Relaxed structures from a DFT study of Bi on Si's site next to Ga on Si's site in Si (Fd-3m)

They can include metastable forms, forms that only their symmetry keeps from distorting, and reference structures, such as a clean host or a free molecule. Many lattices were held, and may come from another functional. Learned potentials proposed many of the starting structures, and made any amorphous part.

A supercell with the defect (1 Bi, 1 Ga and 214 Si atoms), relaxed in r2SCAN:
216
Lattice="16.3327 0 0 0 0 16.3327 0 -16.3327 0" pbc="T T T"
Si 6.148 -15.65 0.705
Si 11.566 -15.652 0.684
Si 0.669 -15.644 0.703
Si 3.404 -12.907 0.705
Si 8.848 -12.928 0.684
Si 14.289 -12.93 0.683
Si 0.68 -10.206 0.683
Si 6.127 -10.207 0.684
Si 11.569 -10.208 0.683
Si 3.403 -7.488 0.684
Si 8.847 -7.486 0.683
Si 14.292 -7.484 0.68
Si 0.693 -4.8 0.717
Si 6.125 -4.766 0.682
Si 11.571 -4.763 0.679
Si 3.412 -2.053 0.703
Si 8.848 -2.042 0.683
Si 14.255 -2.028 0.716
Si 4.765 -14.29 2.046
Si 10.208 -14.289 2.043
Si 7.486 -11.569 2.043
Si 12.929 -11.568 2.042
Si 4.765 -8.847 2.043
Si 10.209 -8.846 2.042
Si 15.65 -8.847 2.043
Si 7.487 -6.126 2.042
Si 12.931 -6.124 2.041
Si 10.208 -3.405 2.042
Si 15.652 -3.402 2.038
Si 2.041 -0.682 2.044
Si 15.653 -14.277 2.056
Si 2.039 -11.555 2.057
Si 2.04 -6.154 2.071
Si 4.778 -3.402 2.056
Si 7.5 -0.683 2.057
Si 12.901 -0.683 2.071
Si 3.401 -15.653 3.404
Si 8.851 -15.65 3.409
Si 14.287 -15.651 3.405
Si 0.678 -12.92 3.414
Si 6.125 -12.929 3.405
Si 11.568 -12.93 3.403
Si 3.405 -10.203 3.409
Si 8.847 -10.208 3.404
Si 14.289 -10.208 3.403
Si 0.678 -7.504 3.42
Si 6.125 -7.486 3.403
Si 11.569 -7.485 3.402
Si 3.403 -4.768 3.405
Si 8.847 -4.766 3.403
Si 14.292 -4.763 3.401
Si 0.678 -2.044 3.404
Si 6.135 -2.044 3.414
Si 11.551 -2.044 3.42
Si 2.042 -14.29 4.764
Si 7.486 -14.289 4.764
Si 12.929 -14.289 4.764
Si 4.765 -11.568 4.764
Si 10.208 -11.568 4.764
Si 15.649 -11.564 4.767
Si 2.042 -8.852 4.769
Si 7.486 -8.847 4.764
Si 12.929 -8.846 4.763
Si 4.765 -6.126 4.764
Si 10.209 -6.126 4.763
Si 15.65 -6.126 4.763
Si 2.041 -3.405 4.762
Si 7.491 -3.406 4.767
Si 12.929 -3.405 4.764
Si 4.765 -0.68 4.764
Si 10.202 -0.68 4.769
Si 15.651 -0.681 4.763
Si 0.678 -15.652 6.122
Si 6.126 -15.652 6.123
Si 11.563 -15.65 6.12
Si 3.402 -12.929 6.123
Si 8.846 -12.93 6.125
Si 14.288 -12.928 6.124
Si 0.678 -10.205 6.121
Si 6.125 -10.209 6.125
Si 11.568 -10.208 6.125
Si 3.405 -7.492 6.12
Si 8.847 -7.487 6.125
Si 14.289 -7.486 6.124
Si 0.68 -4.766 6.123
Si 6.127 -4.767 6.124
Si 11.569 -4.766 6.125
Si 3.403 -2.044 6.122
Si 8.85 -2.045 6.122
Si 14.289 -2.042 6.123
Si 4.766 -14.289 7.483
Si 10.208 -14.29 7.485
Si 15.65 -14.289 7.481
Si 2.043 -11.554 7.471
Si 7.486 -11.569 7.485
Si 12.929 -11.569 7.486
Si 15.649 -8.85 7.481
Si 4.765 -8.847 7.485
Si 10.208 -8.847 7.485
Si 2.039 -6.14 7.471
Si 7.486 -6.126 7.485
Si 12.929 -6.126 7.485
Si 4.765 -3.405 7.481
Si 10.205 -3.405 7.481
Si 15.65 -3.405 7.484
Si 2.041 -0.682 7.479
Si 7.501 -0.679 7.471
Si 12.915 -0.682 7.472
Si 3.401 -15.654 8.837
Si 8.848 -15.652 8.846
Si 14.267 -15.65 8.824
Si 0.677 -12.902 8.819
Si 6.124 -12.93 8.847
Si 11.567 -12.929 8.846
Si 3.402 -10.207 8.846
Si 8.846 -10.209 8.846
Si 14.288 -10.207 8.845
Si 0.678 -7.497 8.837
Si 6.126 -7.488 8.846
Si 11.568 -7.486 8.846
Si 3.404 -4.788 8.824
Si 8.848 -4.767 8.845
Si 14.289 -4.766 8.846
Si 0.681 -2.041 8.842
Si 6.152 -2.045 8.819
Si 11.558 -2.044 8.837
Si 7.489 -14.289 10.206
Si 12.925 -14.29 10.207
Si 2.051 -14.247 10.163
Si 4.766 -11.566 10.206
Si 10.207 -11.568 10.206
Si 15.649 -11.564 10.206
Si 2.042 -8.847 10.206
Si 7.486 -8.847 10.206
Si 12.929 -8.847 10.206
Si 4.765 -6.13 10.207
Si 10.208 -6.126 10.206
Si 15.653 -6.139 10.194
Si 2.033 -3.443 10.175
Si 7.491 -3.405 10.206
Si 12.916 -3.402 10.194
Si 4.809 -0.671 10.163
Si 10.208 -0.68 10.206
Si 15.612 -0.688 10.175
Si 0.563 -15.516 11.433
Si 3.54 -2.161 11.431
Si 6.134 -15.654 11.571
Si 11.568 -15.653 11.57
Si 3.401 -12.921 11.571
Si 8.848 -12.929 11.569
Si 14.267 -12.907 11.568
Si 0.678 -10.205 11.568
Si 6.126 -10.207 11.569
Si 11.562 -10.203 11.567
Si 3.401 -7.487 11.57
Si 8.851 -7.492 11.567
Si 14.287 -7.488 11.568
Si 0.668 -4.786 11.561
Si 6.148 -4.788 11.567
Si 11.566 -4.767 11.568
Si 14.269 -2.052 11.56
Si 8.849 -2.044 11.568
Si 10.208 -14.289 12.93
Si 15.612 -14.258 12.938
Si 4.808 -14.246 12.921
Si 2.04 -11.562 12.931
Si 7.501 -11.554 12.929
Si 12.914 -11.554 12.932
Si 10.202 -8.852 12.93
Si 4.765 -8.847 12.93
Si 15.65 -8.846 12.93
Si 12.901 -6.154 12.932
Si 2.04 -6.127 12.931
Si 7.5 -6.14 12.932
Si 15.585 -3.469 12.886
Si 4.797 -3.443 12.938
Si 10.209 -3.404 12.93
Si 7.493 -0.681 12.931
Si 12.927 -0.682 12.931
Bi 1.995 -0.73 12.979
Si 8.849 -15.651 14.294
Si 14.268 -15.643 14.303
Si 0.681 -12.925 14.29
Si 6.152 -12.902 14.295
Si 11.557 -12.92 14.294
Si 3.403 -10.205 14.294
Si 8.85 -10.204 14.294
Si 14.289 -10.206 14.292
Si 0.678 -7.487 14.293
Si 6.134 -7.497 14.294
Si 11.551 -7.503 14.294
Si 3.411 -4.786 14.302
Si 8.848 -4.766 14.292
Si 14.255 -4.8 14.278
Si 6.13 -2.041 14.29
Si 11.568 -2.044 14.294
Si 3.54 -15.515 14.41
Ga 0.453 -2.269 14.519
Si 2.033 -14.258 15.692
Si 7.491 -14.289 15.655
Si 12.915 -14.277 15.651
Si 4.765 -11.564 15.655
Si 10.205 -11.564 15.655
Si 15.65 -11.567 15.654
Si 7.491 -8.85 15.655
Si 2.041 -8.846 15.654
Si 12.929 -8.847 15.654
Si 4.778 -6.139 15.651
Si 10.208 -6.125 15.654
Si 15.652 -6.122 15.652
Si 2.086 -3.47 15.72
Si 7.487 -3.404 15.654
Si 12.934 -3.402 15.652
Si 4.797 -0.688 15.692
Si 10.209 -0.681 15.654
Si 15.585 -0.636 15.719
